Relaxed structures from a DFT study of an adlayer of Cp on Pt(111)

They can include metastable forms and reference structures, such as a clean host or a free molecule. Learned potentials proposed many of the starting structures, and made any amorphous part.

A slab (C15H15Pt100), relaxed in rev-vdW-DF2 with the first 50 atoms held:
130
Lattice="13.9799 0 0 -6.99 12.107 0 0 0 25" pbc="T T F"
Pt 0 0 6
Pt 2.796 0 6
Pt 5.592 0 6
Pt 8.388 0 6
Pt 11.184 0 6
Pt -1.398 2.421 6
Pt 1.398 2.421 6
Pt 4.194 2.421 6
Pt 6.99 2.421 6
Pt 9.786 2.421 6
Pt -2.796 4.843 6
Pt 0 4.843 6
Pt 2.796 4.843 6
Pt 5.592 4.843 6
Pt 8.388 4.843 6
Pt -4.194 7.264 6
Pt -1.398 7.264 6
Pt 1.398 7.264 6
Pt 4.194 7.264 6
Pt 6.99 7.264 6
Pt -5.592 9.686 6
Pt -2.796 9.686 6
Pt 0 9.686 6
Pt 2.796 9.686 6
Pt 5.592 9.686 6
Pt 0 1.614 8.283
Pt 2.796 1.614 8.283
Pt 5.592 1.614 8.283
Pt 8.388 1.614 8.283
Pt 11.184 1.614 8.283
Pt -1.398 4.036 8.283
Pt 1.398 4.036 8.283
Pt 4.194 4.036 8.283
Pt 6.99 4.036 8.283
Pt 9.786 4.036 8.283
Pt -2.796 6.457 8.283
Pt 0 6.457 8.283
Pt 2.796 6.457 8.283
Pt 5.592 6.457 8.283
Pt 8.388 6.457 8.283
Pt -4.194 8.878 8.283
Pt -1.398 8.878 8.283
Pt 1.398 8.878 8.283
Pt 4.194 8.878 8.283
Pt 6.99 8.878 8.283
Pt -5.592 11.3 8.283
Pt -2.796 11.3 8.283
Pt 0 11.3 8.283
Pt 2.796 11.3 8.283
Pt 5.592 11.3 8.283
Pt 4.19 0.782 10.537
Pt 6.993 0.783 10.512
Pt 9.804 0.796 10.521
Pt 5.61 3.235 10.549
Pt 8.411 3.212 10.516
Pt 11.213 3.223 10.504
Pt 2.811 8.061 10.53
Pt 5.612 8.065 10.545
Pt 1.39 10.472 10.51
Pt 4.199 10.489 10.526
Pt 1.418 0.807 10.571
Pt 12.626 0.785 10.579
Pt 0.047 3.215 10.578
Pt 2.791 3.234 10.638
Pt 1.451 5.635 10.576
Pt 4.226 5.631 10.572
Pt 6.982 5.634 10.602
Pt -1.376 5.668 10.568
Pt 9.787 5.671 10.57
Pt -0.028 8.041 10.566
Pt 8.368 8.011 10.623
Pt -2.822 8.053 10.573
Pt -4.185 10.478 10.575
Pt -1.421 10.458 10.555
Pt 7.004 10.514 10.554
Pt 4.291 2.335 12.777
Pt 7.081 2.303 12.828
Pt 9.82 2.36 12.841
Pt 12.555 2.434 12.796
Pt 8.463 4.727 12.801
Pt 11.204 4.761 12.785
Pt 0.047 4.853 12.82
Pt 1.408 7.294 12.823
Pt 4.145 7.364 12.828
Pt 8.33 9.644 12.773
Pt 0.046 9.705 12.81
Pt 2.778 9.725 12.834
Pt 5.553 9.702 12.82
Pt -1.336 12.067 12.832
Pt 1.428 12.075 12.831
Pt 4.167 12.091 12.834
Pt -2.79 9.681 12.902
Pt -4.16 12.086 12.899
Pt 1.468 2.491 13.01
Pt 5.729 4.669 12.963
Pt 2.909 4.947 13.019
Pt -1.361 7.233 12.985
Pt 6.854 7.24 13.039
Pt 9.7 7.204 13.014
Pt 6.953 12.095 12.983
C 4.411 6.877 14.827
C 2.251 0.314 14.897
C 3.796 5.494 14.907
C 5.917 6.751 14.916
C -2.803 9.021 14.899
C -0.085 0.811 15.011
C 2.061 1.792 14.992
C 0.658 2.092 15.022
C 4.947 4.572 15.018
C 6.175 5.301 15.027
C -3.537 6.749 15.027
C -2.056 6.757 15.02
C -3.986 8.112 14.989
C -1.617 8.121 14.984
C -6.116 11.85 14.974
H -0.651 8.471 15.349
H 7.671 10.843 15.344
H 12.884 0.725 15.412
H 2.835 2.444 15.396
H 0.224 3.007 15.425
H 4.862 3.541 15.364
H 7.125 4.887 15.368
H -1.471 5.924 15.411
H 9.877 5.913 15.439
H 3.94 7.669 15.421
H 9.034 8.453 15.379
H -2.796 9.919 15.528
H -3.961 11.973 15.527
H 2.95 5.361 15.596
H 6.438 7.43 15.606

A slab (C15H15Pt100), relaxed in rev-vdW-DF2 with the first 50 atoms held:
130
Lattice="13.9799 0 0 -6.99 12.107 0 0 0 25" pbc="T T F"
Pt 0 0 6
Pt 2.796 0 6
Pt 5.592 0 6
Pt 8.388 0 6
Pt 11.184 0 6
Pt -1.398 2.421 6
Pt 1.398 2.421 6
Pt 4.194 2.421 6
Pt 6.99 2.421 6
Pt 9.786 2.421 6
Pt -2.796 4.843 6
Pt 0 4.843 6
Pt 2.796 4.843 6
Pt 5.592 4.843 6
Pt 8.388 4.843 6
Pt -4.194 7.264 6
Pt -1.398 7.264 6
Pt 1.398 7.264 6
Pt 4.194 7.264 6
Pt 6.99 7.264 6
Pt -5.592 9.686 6
Pt -2.796 9.686 6
Pt 0 9.686 6
Pt 2.796 9.686 6
Pt 5.592 9.686 6
Pt 0 1.614 8.283
Pt 2.796 1.614 8.283
Pt 5.592 1.614 8.283
Pt 8.388 1.614 8.283
Pt 11.184 1.614 8.283
Pt -1.398 4.036 8.283
Pt 1.398 4.036 8.283
Pt 4.194 4.036 8.283
Pt 6.99 4.036 8.283
Pt 9.786 4.036 8.283
Pt -2.796 6.457 8.283
Pt 0 6.457 8.283
Pt 2.796 6.457 8.283
Pt 5.592 6.457 8.283
Pt 8.388 6.457 8.283
Pt -4.194 8.878 8.283
Pt -1.398 8.878 8.283
Pt 1.398 8.878 8.283
Pt 4.194 8.878 8.283
Pt 6.99 8.878 8.283
Pt -5.592 11.3 8.283
Pt -2.796 11.3 8.283
Pt 0 11.3 8.283
Pt 2.796 11.3 8.283
Pt 5.592 11.3 8.283
Pt 4.192 0.782 10.539
Pt 6.997 0.784 10.51
Pt 9.81 0.801 10.521
Pt 5.614 3.237 10.548
Pt 8.414 3.215 10.519
Pt 11.22 3.224 10.507
Pt 9.789 5.66 10.543
Pt 2.816 8.067 10.529
Pt 5.611 8.069 10.545
Pt 1.392 10.478 10.507
Pt 4.207 10.497 10.524
Pt 1.425 0.809 10.571
Pt 12.634 0.794 10.58
Pt 0.053 3.223 10.578
Pt 2.795 3.237 10.636
Pt 1.453 5.638 10.576
Pt 4.228 5.633 10.571
Pt 6.984 5.635 10.601
Pt -1.375 5.673 10.568
Pt -0.024 8.044 10.566
Pt 8.354 8.023 10.592
Pt -2.819 8.059 10.575
Pt -4.173 10.471 10.607
Pt -1.433 10.451 10.585
Pt 7.015 10.523 10.557
Pt 11.176 0.002 12.832
Pt 4.297 2.349 12.776
Pt 7.1 2.324 12.827
Pt 9.835 2.38 12.841
Pt -1.414 2.456 12.797
Pt 8.483 4.754 12.812
Pt 11.203 4.792 12.793
Pt 0.045 4.872 12.829
Pt 1.426 7.3 12.814
Pt 4.164 7.369 12.827
Pt 8.327 9.62 12.779
Pt 0.085 9.721 12.801
Pt 2.803 9.739 12.83
Pt 5.567 9.709 12.817
Pt -1.317 12.1 12.823
Pt 1.448 12.095 12.832
Pt 2.83 0 12.906
Pt 9.72 7.205 12.909
Pt 1.471 2.511 13.008
Pt 5.741 4.679 12.96
Pt 2.918 4.957 13.021
Pt -1.353 7.245 12.985
Pt 6.884 7.238 13.039
Pt -2.78 9.695 13.002
Pt 6.968 12.101 12.986
C 4.433 6.885 14.827
C 2.251 0.349 14.903
C 3.812 5.505 14.907
C 5.938 6.752 14.916
C -3.652 7.535 14.896
C -0.087 0.836 15.011
C 2.054 1.827 14.993
C 0.649 2.119 15.02
C 4.959 4.579 15.018
C 6.19 5.302 15.026
C -2.279 6.962 14.977
C -1.317 8.024 15.03
C -3.457 9.012 14.979
C -2.053 9.309 15.033
C -6.114 11.879 14.98
H -2.097 5.946 15.326
H 12.88 0.746 15.407
H 2.822 2.483 15.4
H 0.21 3.035 15.415
H 4.87 3.547 15.361
H 7.14 4.885 15.366
H 3.966 7.68 15.42
H -0.307 7.934 15.43
H -4.239 9.667 15.359
H -1.617 10.223 15.439
H 7.671 10.873 15.353
H 9.555 7.087 15.534
H -3.957 12.02 15.538
H 2.965 5.375 15.596
H 6.466 7.431 15.601

A slab (C15H15Pt100), relaxed in rev-vdW-DF2 with the first 50 atoms held:
130
Lattice="13.9799 0 0 -6.99 12.107 0 0 0 25" pbc="T T F"
Pt 0 0 6
Pt 2.796 0 6
Pt 5.592 0 6
Pt 8.388 0 6
Pt 11.184 0 6
Pt -1.398 2.421 6
Pt 1.398 2.421 6
Pt 4.194 2.421 6
Pt 6.99 2.421 6
Pt 9.786 2.421 6
Pt -2.796 4.843 6
Pt 0 4.843 6
Pt 2.796 4.843 6
Pt 5.592 4.843 6
Pt 8.388 4.843 6
Pt -4.194 7.264 6
Pt -1.398 7.264 6
Pt 1.398 7.264 6
Pt 4.194 7.264 6
Pt 6.99 7.264 6
Pt -5.592 9.686 6
Pt -2.796 9.686 6
Pt 0 9.686 6
Pt 2.796 9.686 6
Pt 5.592 9.686 6
Pt 0 1.614 8.283
Pt 2.796 1.614 8.283
Pt 5.592 1.614 8.283
Pt 8.388 1.614 8.283
Pt 11.184 1.614 8.283
Pt -1.398 4.036 8.283
Pt 1.398 4.036 8.283
Pt 4.194 4.036 8.283
Pt 6.99 4.036 8.283
Pt 9.786 4.036 8.283
Pt -2.796 6.457 8.283
Pt 0 6.457 8.283
Pt 2.796 6.457 8.283
Pt 5.592 6.457 8.283
Pt 8.388 6.457 8.283
Pt -4.194 8.878 8.283
Pt -1.398 8.878 8.283
Pt 1.398 8.878 8.283
Pt 4.194 8.878 8.283
Pt 6.99 8.878 8.283
Pt -5.592 11.3 8.283
Pt -2.796 11.3 8.283
Pt 0 11.3 8.283
Pt 2.796 11.3 8.283
Pt 5.592 11.3 8.283
Pt 4.181 0.792 10.528
Pt 6.987 0.808 10.544
Pt 11.185 3.223 10.549
Pt -1.356 5.644 10.516
Pt 9.799 5.659 10.511
Pt -2.81 8.064 10.525
Pt 0.019 8.057 10.511
Pt 2.819 8.066 10.52
Pt 5.593 8.086 10.544
Pt -1.41 10.473 10.527
Pt 1.388 10.504 10.519
Pt 1.395 0.823 10.575
Pt 9.786 0.831 10.572
Pt 12.586 0.792 10.637
Pt 0.058 3.227 10.562
Pt 2.808 3.236 10.636
Pt 5.66 3.22 10.603
Pt 8.413 3.214 10.604
Pt 1.47 5.633 10.581
Pt 4.241 5.615 10.573
Pt 6.979 5.644 10.584
Pt 8.333 8.047 10.578
Pt -4.21 10.495 10.551
Pt 4.188 10.538 10.566
Pt 6.99 10.535 10.581
Pt 4.289 2.337 12.78
Pt -1.348 2.544 12.768
Pt 0.043 4.929 12.844
Pt 8.482 4.933 12.782
Pt -2.726 4.964 12.822
Pt -4.19 7.297 12.844
Pt -1.387 7.288 12.83
Pt 1.38 7.289 12.829
Pt 4.161 7.359 12.81
Pt -2.809 9.648 12.836
Pt -0.046 9.622 12.829
Pt 8.371 9.633 12.809
Pt 2.747 9.671 12.801
Pt 5.551 9.722 12.818
Pt -1.411 12.024 12.818
Pt 1.328 11.97 12.837
Pt -4.172 12.067 12.883
Pt 11.035 0.023 12.996
Pt 13.903 0.011 13.001
Pt 7.118 2.241 13.047
Pt 1.468 2.505 13.008
Pt 9.896 2.592 12.968
Pt 5.765 4.646 12.981
Pt 2.922 4.952 13.024
Pt 6.899 7.274 13.019
C 8.63 0.334 14.836
C 4.431 6.899 14.812
C 2.277 0.301 14.886
C 10.136 0.477 14.902
C 8.001 1.706 14.931
C 3.821 5.516 14.902
C 5.936 6.783 14.898
C -0.054 0.797 15.023
C 2.091 1.779 14.983
C 10.377 1.931 15.02
C 0.689 2.082 15.028
C 9.139 2.643 15.034
C 4.977 4.6 15.023
C 6.202 5.338 15.024
C -6.084 11.837 14.975
H 7.712 10.825 15.337
H 2.869 2.431 15.379
H 11.319 2.363 15.36
H 0.265 2.997 15.444
H 4.892 3.575 15.389
H 9.044 3.673 15.382
H 7.153 4.948 15.384
H 3.954 7.693 15.398
H 1.187 11.64 15.433
H 12.936 0.702 15.465
H -3.923 11.947 15.492
H 7.157 1.827 15.624
H 2.975 5.385 15.592
H 6.464 7.473 15.57
H 3.681 11.902 15.577

A slab (C15H15Pt100), relaxed in rev-vdW-DF2 with the first 50 atoms held:
130
Lattice="13.9799 0 0 -6.99 12.107 0 0 0 25" pbc="T T F"
Pt 0 0 6
Pt 2.796 0 6
Pt 5.592 0 6
Pt 8.388 0 6
Pt 11.184 0 6
Pt -1.398 2.421 6
Pt 1.398 2.421 6
Pt 4.194 2.421 6
Pt 6.99 2.421 6
Pt 9.786 2.421 6
Pt -2.796 4.843 6
Pt 0 4.843 6
Pt 2.796 4.843 6
Pt 5.592 4.843 6
Pt 8.388 4.843 6
Pt -4.194 7.264 6
Pt -1.398 7.264 6
Pt 1.398 7.264 6
Pt 4.194 7.264 6
Pt 6.99 7.264 6
Pt -5.592 9.686 6
Pt -2.796 9.686 6
Pt 0 9.686 6
Pt 2.796 9.686 6
Pt 5.592 9.686 6
Pt 0 1.614 8.283
Pt 2.796 1.614 8.283
Pt 5.592 1.614 8.283
Pt 8.388 1.614 8.283
Pt 11.184 1.614 8.283
Pt -1.398 4.036 8.283
Pt 1.398 4.036 8.283
Pt 4.194 4.036 8.283
Pt 6.99 4.036 8.283
Pt 9.786 4.036 8.283
Pt -2.796 6.457 8.283
Pt 0 6.457 8.283
Pt 2.796 6.457 8.283
Pt 5.592 6.457 8.283
Pt 8.388 6.457 8.283
Pt -4.194 8.878 8.283
Pt -1.398 8.878 8.283
Pt 1.398 8.878 8.283
Pt 4.194 8.878 8.283
Pt 6.99 8.878 8.283
Pt -5.592 11.3 8.283
Pt -2.796 11.3 8.283
Pt 0 11.3 8.283
Pt 2.796 11.3 8.283
Pt 5.592 11.3 8.283
Pt 1.427 0.804 10.537
Pt 12.606 0.8 10.524
Pt 0.011 3.243 10.545
Pt 11.178 3.204 10.51
Pt 7 5.642 10.511
Pt 9.798 5.624 10.513
Pt -2.761 8.049 10.509
Pt 4.182 0.744 10.644
Pt 6.975 0.779 10.577
Pt 9.767 0.775 10.565
Pt 2.818 3.247 10.555
Pt 5.604 3.19 10.555
Pt 8.364 3.194 10.551
Pt -1.368 5.621 10.55
Pt 1.422 5.645 10.58
Pt 4.191 5.631 10.581
Pt 0.046 8.047 10.558
Pt 2.793 8.052 10.584
Pt 5.626 8.094 10.555
Pt 8.425 8.081 10.565
Pt -4.193 10.478 10.598
Pt -1.385 10.506 10.565
Pt 1.433 10.51 10.578
Pt 4.256 10.471 10.563
Pt 7.036 10.483 10.576
Pt 11.208 0.023 12.818
Pt -0.036 0.082 12.822
Pt 1.392 2.409 12.783
Pt 4.169 2.41 12.81
Pt 9.83 2.434 12.807
Pt 12.564 2.44 12.824
Pt 5.664 4.825 12.822
Pt 8.435 4.799 12.83
Pt 11.199 4.799 12.834
Pt -4.117 7.136 12.833
Pt -1.395 7.214 12.81
Pt 7.057 7.163 12.809
Pt 4.343 7.315 12.796
Pt -2.722 9.58 12.802
Pt 0.031 9.614 12.779
Pt 2.913 9.695 12.823
Pt 6.997 2.421 12.906
Pt -0.008 4.817 12.908
Pt 2.878 4.836 12.997
Pt 1.483 7.292 12.999
Pt -5.456 9.494 12.967
Pt 5.711 9.761 13.021
Pt -4.308 12.071 13.043
Pt -1.472 12.056 13.018
Pt 1.449 12.064 12.99
C 7.217 11.708 14.823
C 6.989 1.763 14.904
C 0.58 5.152 14.9
C 6.595 10.33 14.907
C -5.258 11.572 14.915
C 5.812 0.85 14.998
C 8.18 0.871 14.984
C 1.95 4.572 14.986
C 2.917 5.63 15.037
C 0.779 6.627 14.987
C 2.184 6.918 15.036
C 7.736 9.399 15.023
C -5.011 10.12 15.028
C -0.722 11.596 15.033
C 0.759 11.61 15.022
H 9.146 1.226 15.343
H 2.128 3.557 15.344
H -0.005 7.296 15.344
H 13.739 0.395 15.417
H 4.852 1.19 15.387
H 3.927 5.538 15.439
H 2.621 7.831 15.442
H 7.629 8.369 15.364
H -4.063 9.702 15.366
H -1.286 10.757 15.442
H 1.349 10.786 15.425
H 6.986 2.671 15.52
H -0.208 4.705 15.52
H 2.256 0.138 15.609
H 5.741 10.197 15.585

A slab (C20H20Pt100), relaxed in rev-vdW-DF2 with the first 50 atoms held:
140
Lattice="13.9799 0 0 -6.99 12.107 0 0 0 25" pbc="T T F"
Pt 0 0 6
Pt 2.796 0 6
Pt 5.592 0 6
Pt 8.388 0 6
Pt 11.184 0 6
Pt -1.398 2.421 6
Pt 1.398 2.421 6
Pt 4.194 2.421 6
Pt 6.99 2.421 6
Pt 9.786 2.421 6
Pt -2.796 4.843 6
Pt 0 4.843 6
Pt 2.796 4.843 6
Pt 5.592 4.843 6
Pt 8.388 4.843 6
Pt -4.194 7.264 6
Pt -1.398 7.264 6
Pt 1.398 7.264 6
Pt 4.194 7.264 6
Pt 6.99 7.264 6
Pt -5.592 9.686 6
Pt -2.796 9.686 6
Pt 0 9.686 6
Pt 2.796 9.686 6
Pt 5.592 9.686 6
Pt 0 1.614 8.283
Pt 2.796 1.614 8.283
Pt 5.592 1.614 8.283
Pt 8.388 1.614 8.283
Pt 11.184 1.614 8.283
Pt -1.398 4.036 8.283
Pt 1.398 4.036 8.283
Pt 4.194 4.036 8.283
Pt 6.99 4.036 8.283
Pt 9.786 4.036 8.283
Pt -2.796 6.457 8.283
Pt 0 6.457 8.283
Pt 2.796 6.457 8.283
Pt 5.592 6.457 8.283
Pt 8.388 6.457 8.283
Pt -4.194 8.878 8.283
Pt -1.398 8.878 8.283
Pt 1.398 8.878 8.283
Pt 4.194 8.878 8.283
Pt 6.99 8.878 8.283
Pt -5.592 11.3 8.283
Pt -2.796 11.3 8.283
Pt 0 11.3 8.283
Pt 2.796 11.3 8.283
Pt 5.592 11.3 8.283
Pt 4.18 0.789 10.526
Pt 6.991 0.8 10.535
Pt 11.194 3.222 10.527
Pt -1.347 5.671 10.544
Pt 9.801 5.68 10.543
Pt -0.012 8.037 10.549
Pt 2.815 8.066 10.513
Pt 5.605 8.084 10.539
Pt -1.425 10.46 10.54
Pt 1.386 10.494 10.506
Pt 1.394 0.811 10.567
Pt 9.797 0.823 10.568
Pt 12.587 0.777 10.633
Pt 0.055 3.223 10.55
Pt 2.807 3.229 10.633
Pt 5.664 3.217 10.602
Pt 8.421 3.203 10.581
Pt 1.477 5.631 10.569
Pt 4.244 5.614 10.569
Pt 6.976 5.644 10.578
Pt 8.37 8.021 10.628
Pt -2.812 8.053 10.57
Pt -4.193 10.48 10.57
Pt 4.185 10.529 10.562
Pt 6.988 10.523 10.551
Pt 8.446 4.867 12.748
Pt 4.29 2.334 12.781
Pt -1.341 2.51 12.763
Pt -2.715 4.877 12.758
Pt 0.092 4.881 12.825
Pt 1.425 7.273 12.826
Pt 4.155 7.349 12.808
Pt 0.012 9.646 12.789
Pt 2.761 9.67 12.808
Pt 5.532 9.716 12.826
Pt 8.297 9.677 12.771
Pt -1.396 12.041 12.808
Pt 1.348 11.983 12.823
Pt -2.813 9.685 12.897
Pt -4.184 12.089 12.879
Pt 11.045 0.002 13.015
Pt 13.889 0.015 13.001
Pt 7.112 2.24 13.039
Pt 1.483 2.492 13.009
Pt 9.895 2.549 12.955
Pt 5.749 4.637 12.992
Pt 2.932 4.936 13.023
Pt -1.344 7.256 12.989
Pt 6.85 7.261 13.028
Pt 9.702 7.277 13.025
C 8.626 0.323 14.831
C 4.409 6.887 14.814
C 2.265 0.306 14.887
C 10.133 0.465 14.911
C 7.995 1.696 14.924
C 3.801 5.501 14.908
C 5.916 6.773 14.908
C -2.784 9.057 14.904
C -0.067 0.801 15.025
C 2.078 1.783 14.99
C 10.372 1.92 15.02
C 0.676 2.083 15.033
C 9.135 2.631 15.023
C 4.958 4.587 15.035
C 6.181 5.326 15.035
C -3.534 6.794 15.037
C -2.054 6.788 15.028
C -1.604 8.148 14.987
C -3.973 8.16 15.005
C -6.098 11.841 14.975
H 7.691 10.831 15.339
H 2.855 2.434 15.389
H 11.315 2.353 15.355
H 0.25 3.002 15.436
H 4.874 3.561 15.397
H 9.031 3.662 15.361
H 7.132 4.932 15.394
H -1.472 5.952 15.418
H 9.87 5.965 15.448
H 3.93 7.682 15.397
H -0.634 8.488 15.352
H 9.05 8.508 15.396
H 1.178 11.627 15.421
H 12.921 0.706 15.464
H -2.765 9.962 15.525
H -3.939 11.962 15.505
H 7.153 1.818 15.62
H 2.956 5.371 15.598
H 6.428 7.461 15.596
H 3.672 11.895 15.596

A slab (C20H20Pt100), relaxed in rev-vdW-DF2 with the first 50 atoms held:
140
Lattice="13.9799 0 0 -6.99 12.107 0 0 0 25" pbc="T T F"
Pt 0 0 6
Pt 2.796 0 6
Pt 5.592 0 6
Pt 8.388 0 6
Pt 11.184 0 6
Pt -1.398 2.421 6
Pt 1.398 2.421 6
Pt 4.194 2.421 6
Pt 6.99 2.421 6
Pt 9.786 2.421 6
Pt -2.796 4.843 6
Pt 0 4.843 6
Pt 2.796 4.843 6
Pt 5.592 4.843 6
Pt 8.388 4.843 6
Pt -4.194 7.264 6
Pt -1.398 7.264 6
Pt 1.398 7.264 6
Pt 4.194 7.264 6
Pt 6.99 7.264 6
Pt -5.592 9.686 6
Pt -2.796 9.686 6
Pt 0 9.686 6
Pt 2.796 9.686 6
Pt 5.592 9.686 6
Pt 0 1.614 8.283
Pt 2.796 1.614 8.283
Pt 5.592 1.614 8.283
Pt 8.388 1.614 8.283
Pt 11.184 1.614 8.283
Pt -1.398 4.036 8.283
Pt 1.398 4.036 8.283
Pt 4.194 4.036 8.283
Pt 6.99 4.036 8.283
Pt 9.786 4.036 8.283
Pt -2.796 6.457 8.283
Pt 0 6.457 8.283
Pt 2.796 6.457 8.283
Pt 5.592 6.457 8.283
Pt 8.388 6.457 8.283
Pt -4.194 8.878 8.283
Pt -1.398 8.878 8.283
Pt 1.398 8.878 8.283
Pt 4.194 8.878 8.283
Pt 6.99 8.878 8.283
Pt -5.592 11.3 8.283
Pt -2.796 11.3 8.283
Pt 0 11.3 8.283
Pt 2.796 11.3 8.283
Pt 5.592 11.3 8.283
Pt 4.18 0.791 10.525
Pt 6.996 0.802 10.53
Pt 11.199 3.223 10.532
Pt -1.349 5.673 10.546
Pt 9.8 5.671 10.525
Pt -0.007 8.036 10.548
Pt 2.821 8.068 10.512
Pt 5.603 8.085 10.538
Pt 1.389 10.498 10.504
Pt 1.399 0.813 10.567
Pt 9.803 0.826 10.566
Pt 12.595 0.784 10.635
Pt 0.058 3.229 10.55
Pt 2.81 3.232 10.631
Pt 5.669 3.218 10.601
Pt 8.426 3.206 10.587
Pt 1.478 5.631 10.571
Pt 4.247 5.614 10.568
Pt 6.982 5.642 10.582
Pt 8.353 8.032 10.591
Pt -2.806 8.061 10.569
Pt -4.179 10.473 10.602
Pt -1.434 10.453 10.565
Pt 4.193 10.535 10.559
Pt 6.998 10.53 10.555
Pt 4.296 2.349 12.779
Pt -1.33 2.524 12.764
Pt -2.717 4.901 12.772
Pt 0.09 4.895 12.836
Pt 8.471 4.884 12.769
Pt 1.444 7.273 12.818
Pt 4.175 7.351 12.807
Pt 0.047 9.654 12.774
Pt 2.784 9.679 12.805
Pt 5.547 9.719 12.821
Pt 8.297 9.652 12.777
Pt 1.365 11.998 12.821
Pt -1.38 12.073 12.791
Pt 2.805 0.002 12.885
Pt 9.736 7.268 12.905
Pt 11.063 0.014 13.013
Pt 13.904 0.017 13.007
Pt 7.134 2.259 13.038
Pt 1.487 2.511 13.005
Pt 9.912 2.561 12.958
Pt 5.765 4.646 12.989
Pt 2.944 4.942 13.025
Pt -1.333 7.267 12.989
Pt 6.88 7.258 13.025
Pt -2.812 9.7 13
C 8.641 0.337 14.828
C 4.433 6.894 14.813
C 2.268 0.338 14.892
C 10.149 0.475 14.91
C 8.014 1.712 14.924
C 3.821 5.51 14.908
C 5.939 6.776 14.906
C -3.644 7.55 14.902
C -0.066 0.827 15.026
C 2.075 1.815 14.991
C 10.39 1.929 15.022
C 0.673 2.111 15.029
C 9.156 2.644 15.028
C 4.976 4.593 15.034
C 6.201 5.329 15.034
C -2.264 6.99 14.983
C -1.313 8.062 15.034
C -3.463 9.027 14.991
C -2.063 9.338 15.035
C -6.095 11.869 14.981
H -2.068 5.977 15.336
H 11.335 2.361 15.357
H 2.85 2.47 15.39
H 0.244 3.031 15.427
H 4.889 3.567 15.394
H 9.06 3.677 15.364
H 7.151 4.933 15.391
H 3.957 7.691 15.396
H -0.301 7.98 15.433
H -4.253 9.675 15.367
H -1.637 10.261 15.429
H 7.69 10.862 15.35
H 1.194 11.642 15.42
H 12.921 0.73 15.462
H 9.563 7.09 15.532
H -3.933 12.003 15.513
H 7.171 1.836 15.619
H 2.975 5.383 15.599
H 6.457 7.464 15.588
H 3.686 11.903 15.594

A slab (C20H20Pt100), relaxed in rev-vdW-DF2 with the first 50 atoms held:
140
Lattice="13.9799 0 0 -6.99 12.107 0 0 0 25" pbc="T T F"
Pt 0 0 6
Pt 2.796 0 6
Pt 5.592 0 6
Pt 8.388 0 6
Pt 11.184 0 6
Pt -1.398 2.421 6
Pt 1.398 2.421 6
Pt 4.194 2.421 6
Pt 6.99 2.421 6
Pt 9.786 2.421 6
Pt -2.796 4.843 6
Pt 0 4.843 6
Pt 2.796 4.843 6
Pt 5.592 4.843 6
Pt 8.388 4.843 6
Pt -4.194 7.264 6
Pt -1.398 7.264 6
Pt 1.398 7.264 6
Pt 4.194 7.264 6
Pt 6.99 7.264 6
Pt -5.592 9.686 6
Pt -2.796 9.686 6
Pt 0 9.686 6
Pt 2.796 9.686 6
Pt 5.592 9.686 6
Pt 0 1.614 8.283
Pt 2.796 1.614 8.283
Pt 5.592 1.614 8.283
Pt 8.388 1.614 8.283
Pt 11.184 1.614 8.283
Pt -1.398 4.036 8.283
Pt 1.398 4.036 8.283
Pt 4.194 4.036 8.283
Pt 6.99 4.036 8.283
Pt 9.786 4.036 8.283
Pt -2.796 6.457 8.283
Pt 0 6.457 8.283
Pt 2.796 6.457 8.283
Pt 5.592 6.457 8.283
Pt 8.388 6.457 8.283
Pt -4.194 8.878 8.283
Pt -1.398 8.878 8.283
Pt 1.398 8.878 8.283
Pt 4.194 8.878 8.283
Pt 6.99 8.878 8.283
Pt -5.592 11.3 8.283
Pt -2.796 11.3 8.283
Pt 0 11.3 8.283
Pt 2.796 11.3 8.283
Pt 5.592 11.3 8.283
Pt 4.177 0.79 10.527
Pt 6.983 0.801 10.536
Pt 0.055 3.224 10.549
Pt 11.189 3.223 10.53
Pt -1.348 5.66 10.518
Pt 9.803 5.681 10.543
Pt 0.004 8.047 10.521
Pt 2.819 8.071 10.512
Pt 5.604 8.089 10.54
Pt 1.379 10.502 10.508
Pt 1.394 0.809 10.566
Pt 9.79 0.827 10.568
Pt 12.586 0.78 10.635
Pt 2.807 3.234 10.626
Pt 5.664 3.22 10.602
Pt 8.419 3.208 10.584
Pt 1.476 5.635 10.573
Pt 4.245 5.618 10.569
Pt 6.979 5.646 10.58
Pt 8.369 8.024 10.635
Pt -2.817 8.064 10.573
Pt -4.182 10.475 10.616
Pt -1.44 10.451 10.571
Pt 4.183 10.536 10.56
Pt 6.992 10.525 10.552
Pt 4.286 2.351 12.779
Pt -1.35 2.525 12.761
Pt -2.707 4.903 12.77
Pt 0.069 4.91 12.833
Pt 8.452 4.878 12.758
Pt 1.41 7.288 12.825
Pt 4.141 7.363 12.81
Pt 0.01 9.639 12.792
Pt 2.754 9.684 12.806
Pt 5.519 9.731 12.828
Pt 8.265 9.687 12.784
Pt 1.338 11.991 12.826
Pt -1.401 12.059 12.81
Pt 2.794 0.027 12.893
Pt -1.342 7.26 12.87
Pt 11.038 0.018 13.013
Pt 13.888 0.033 13.01
Pt 7.114 2.255 13.039
Pt 1.467 2.535 12.99
Pt 9.895 2.567 12.961
Pt 5.748 4.649 12.99
Pt 2.927 4.954 13.018
Pt 6.835 7.266 13.019
Pt 9.704 7.279 13.014
Pt -2.839 9.694 13.025
C 8.622 0.338 14.832
C 4.397 6.896 14.815
C 2.259 0.421 14.893
C 10.129 0.48 14.911
C 7.991 1.71 14.925
C 3.795 5.509 14.906
C 5.903 6.787 14.905
C -1.899 7.526 14.88
C -0.085 0.848 15.024
C 2.03 1.892 14.979
C 10.368 1.934 15.023
C 0.621 2.15 15.016
C 9.131 2.645 15.027
C 4.955 4.599 15.032
C 6.175 5.342 15.033
C -3.261 6.93 14.975
C -2.11 8.995 14.995
C -6.087 11.916 14.989
C -4.239 7.976 15.06
C -3.516 9.268 15.065
H 10.56 5.907 15.316
H 11.31 2.367 15.361
H 2.785 2.566 15.384
H 0.168 3.065 15.4
H 4.875 3.573 15.395
H 9.027 3.677 15.365
H 7.128 4.953 15.392
H 3.917 7.689 15.4
H -1.331 9.666 15.357
H -6.253 10.904 15.359
H 1.178 11.643 15.426
H 3.063 0.02 15.522
H 12.905 0.73 15.465
H -1.098 7.072 15.477
H 8.751 7.867 15.502
H -3.949 10.159 15.511
H 7.148 1.832 15.62
H 2.95 5.375 15.597
H 6.411 7.48 15.591
H 3.669 11.909 15.595
